Relaxed structures from a DFT study of these cases:
- the reaction Mg(NMe3)* + NMe3(g) → Mg(NMe3)2* at a top Mg atom (originally bonded to 5 Cl) on MgCl2(10-14)
- the reaction Mg(NMe3)2* + 2 Cl* → Mg vacancy + MgCl2(NMe3)2(g) at a top Mg atom (originally bonded to 5 Cl) on MgCl2(10-14)
- the reaction Mg* + 2 Cl* → Mg vacancy + MgCl2(g) at a top Mg atom (originally bonded to 5 Cl) on MgCl2(10-14)
- the reaction Mg* + 2 Cl* + 2 NMe3(g) → Mg vacancy + MgCl2(NMe3)2(g) at a top Mg atom (originally bonded to 5 Cl) on MgCl2(10-14)
- the etch reaction MgCl2(s) + 2 NMe3(g) → MgCl2(NMe3)2(g) of bulk MgCl2 (R-3m)
- a top Mg atom (originally bonded to 5 Cl) carrying 1 NMe3 on MgCl2(10-14)
- a top Mg atom (originally bonded to 5 Cl) carrying 2 NMe3 on MgCl2(10-14)

They can include metastable forms and reference structures, such as a clean host or a free molecule. Learned potentials proposed many of the starting structures, and made any amorphous part.

A slab (C6Cl48H18Mg24N2), relaxed in r2SCAN+rVV10 with the first 18 atoms held:
98
Lattice="13.0282 0 0 -5.1109 11.9838 0 0 0 27.5" pbc="T T F"
Cl 9.892 1.832 6.002
Cl 6.869 3.83 6.003
Cl 3.846 5.826 6.003
Cl 0.823 7.823 6.002
Cl -2.2 9.82 6
Cl 7.805 11.818 6
Cl 5.068 1.102 6.438
Cl 2.045 3.099 6.439
Cl -0.978 5.096 6.438
Cl 9.027 7.093 6.437
Cl 6.004 9.091 6.437
Cl 2.981 11.088 6.437
Mg 7.574 1.609 6.532
Mg 4.551 3.606 6.533
Mg 1.528 5.603 6.533
Mg -1.496 7.6 6.531
Mg 8.51 9.597 6.531
Mg 5.486 11.595 6.531
Mg 4.95 0.937 8.919
Mg 1.937 2.943 8.933
Mg -1.097 4.917 8.915
Mg 8.926 6.933 8.932
Cl 3.442 8.466 8.938
Mg 5.899 8.917 8.917
Cl 0.388 10.484 8.938
Mg 2.861 10.907 8.881
Cl 2.495 0.513 9.032
Cl 7.415 1.377 8.959
Cl -0.485 2.498 8.959
Cl 4.415 3.386 8.967
Cl 9.467 4.531 8.959
Cl 1.393 5.393 8.952
Cl 6.472 6.493 9.031
Cl -1.636 7.394 8.951
Cl 8.361 9.387 8.965
Cl 5.336 11.358 8.958
Cl 10.015 2.016 11.305
Cl 4.923 0.823 11.444
Cl -1.12 4.881 11.394
Cl 0.888 7.92 11.432
Mg 3.369 8.351 11.427
Cl 5.805 8.848 11.443
Mg 0.311 10.371 11.427
Cl 2.769 10.767 11.361
Mg -0.654 2.414 11.489
Cl 1.859 2.87 11.454
Mg 9.455 4.342 11.488
Cl 3.98 5.935 11.521
Cl 8.889 6.833 11.453
Cl -2.151 9.985 11.521
Mg 2.439 0.478 11.557
Mg 6.462 6.428 11.556
Cl 0.009 0.002 11.815
Cl 6.978 4.006 11.815
H 10.3 0.192 13.173
H 8.227 1.56 13.172
H 7.405 0.096 13.731
H 4.164 10.846 13.731
Mg 0.758 7.722 13.84
Mg 3.868 5.788 13.94
Mg -2.242 9.824 13.94
Cl -0.675 2.465 13.968
Cl 9.511 4.346 13.967
Cl 3.245 8.276 13.957
Cl 0.291 10.228 13.957
Cl 2.599 0.395 14.093
C 7.92 1.001 14.056
Cl 6.323 6.543 14.093
C 4.795 11.675 14.057
Mg 0.158 0.157 14.401
Mg 7.062 4.204 14.4
Cl 1.527 5.536 14.433
Cl -1.554 7.571 14.433
Cl 4.703 3.664 14.591
Cl 8.505 9.758 14.591
H 7.224 1.571 14.67
H 5.591 11.258 14.671
N 9.107 0.64 14.867
Mg 10.28 2.417 15.546
H 2.932 11.013 15.742
C 3.51 11.888 16.06
H -0.118 4.243 16.179
H -2.114 5.554 16.182
Cl 12.021 0.482 16.475
Cl 7.819 3.258 16.473
H 7.983 0.558 16.652
H 4.361 11.558 16.653
C -0.429 3.775 17.109
C 10.613 5.082 17.114
H -0.001 2.777 17.17
N 11.123 3.694 17.158
H 9.528 5.081 17.183
H -0.066 4.379 17.95
H -1.997 5.653 17.953
C 10.73 3.093 18.45
H 11.134 2.084 18.52
H 9.644 3.064 18.523
H 11.126 3.693 19.278

A slab (C6Cl48H18Mg24N2), relaxed in r2SCAN+rVV10 with the first 18 atoms held:
98
Lattice="13.0282 0 0 -5.1109 11.9838 0 0 0 27.5" pbc="T T F"
Cl 9.892 1.832 6.002
Cl 6.869 3.83 6.003
Cl 3.846 5.826 6.003
Cl 0.823 7.823 6.002
Cl -2.2 9.82 6
Cl 7.805 11.818 6
Cl 5.068 1.102 6.438
Cl 2.045 3.099 6.439
Cl -0.978 5.096 6.438
Cl 9.027 7.093 6.437
Cl 6.004 9.091 6.437
Cl 2.981 11.088 6.437
Mg 7.574 1.609 6.532
Mg 4.551 3.606 6.533
Mg 1.528 5.603 6.533
Mg -1.496 7.6 6.531
Mg 8.51 9.597 6.531
Mg 5.486 11.595 6.531
Mg 4.958 0.94 8.913
Cl -0.496 2.495 8.949
Mg 1.938 2.94 8.921
Mg -1.109 4.916 8.919
Mg 8.922 6.919 8.944
Cl 3.438 8.49 8.931
Mg 5.899 8.92 8.916
Cl 0.402 10.491 8.93
Mg 2.87 10.924 8.889
Cl 2.502 0.509 9.009
Cl 7.426 1.388 8.959
Cl 4.417 3.387 8.963
Cl 9.466 4.513 8.991
Cl 1.381 5.387 8.952
Cl 6.471 6.496 9.021
Cl -1.643 7.386 8.954
Cl 8.363 9.38 8.967
Cl 5.344 11.368 8.958
Cl 4.932 0.824 11.43
Cl 10.031 1.982 11.399
Cl 1.87 2.859 11.426
Cl -1.136 4.866 11.412
Cl 3.943 5.958 11.45
Cl 0.878 7.926 11.407
Mg 3.36 8.368 11.418
Cl 5.799 8.852 11.433
Mg 0.321 10.374 11.418
Cl 2.771 10.791 11.384
Mg 2.461 0.467 11.525
Mg -0.639 2.408 11.455
Mg 9.441 4.318 11.548
Mg 6.436 6.421 11.545
Cl 8.878 6.817 11.476
Cl -2.137 9.976 11.481
Cl 6.978 4.012 11.788
Cl -5.095 11.974 11.772
H 10.071 0.028 13.263
H 8.151 1.617 13.278
Mg 0.734 7.704 13.817
Cl -0.502 2.489 13.936
Mg 3.784 5.755 13.862
Cl 3.208 8.249 13.935
Mg -2.233 9.777 13.894
Cl 0.285 10.205 13.948
H 7.225 0.3 14.024
H 3.821 10.867 13.988
Cl 2.633 0.35 14.057
Cl 9.427 4.197 14.059
Cl 6.219 6.54 14.058
C 7.859 1.167 14.226
C 4.574 11.627 14.208
Mg 0.225 0.094 14.303
Cl 4.556 3.575 14.279
Mg 6.901 4.218 14.416
Cl 1.462 5.523 14.44
Cl -1.576 7.531 14.398
Cl 8.506 9.701 14.5
H 5.364 11.163 14.793
H 7.287 1.855 14.85
N 9.06 0.743 14.984
Mg 10.554 2.312 15.394
H 2.778 11.348 16.091
H -2.068 5.448 16.198
C 8.589 0.187 16.276
Cl 12.065 0.413 16.346
H -0.087 4.133 16.433
Cl 7.222 3.682 16.64
H 8.078 0.969 16.837
H 4.329 11.791 16.841
H 9.439 4.93 16.958
N 11.034 3.553 17.126
C 10.522 4.941 17.055
C -0.526 3.638 17.298
H -0.101 2.643 17.399
H -2.225 5.477 17.969
H 9.363 2.893 18.226
H -0.297 4.224 18.196
C 10.449 2.901 18.318
H 10.828 1.882 18.403
H 10.724 3.456 19.223

A molecule (C6Cl2H18MgN2), relaxed in r2SCAN+rVV10:
29
C6Cl2H18MgN2
Mg -0.726 0.811 -0.54
Cl -2.078 -0.103 -2.112
Cl -0.444 2.922 0.236
N 1.255 0.307 -1.268
C 1.363 1.165 -2.466
C 1.38 -1.101 -1.671
C 2.325 0.661 -0.324
H 2.336 1.021 -2.953
H 0.567 0.907 -3.164
H 1.259 2.208 -2.169
H 2.337 -1.277 -2.18
H 1.336 -1.74 -0.788
H 0.557 -1.36 -2.336
H 3.311 0.537 -0.788
H 2.27 0.012 0.551
H 2.195 1.695 -0.006
N -1.278 -0.282 1.251
C -2.631 0.244 1.523
C -0.407 0.015 2.398
C -1.359 -1.734 1.039
H -2.573 1.322 1.674
H -3.052 -0.226 2.42
H -3.275 0.034 0.668
H -0.808 -0.43 3.318
H 0.586 -0.399 2.22
H -0.324 1.094 2.518
H -1.977 -1.935 0.165
H -0.36 -2.136 0.867
H -1.788 -2.233 1.918
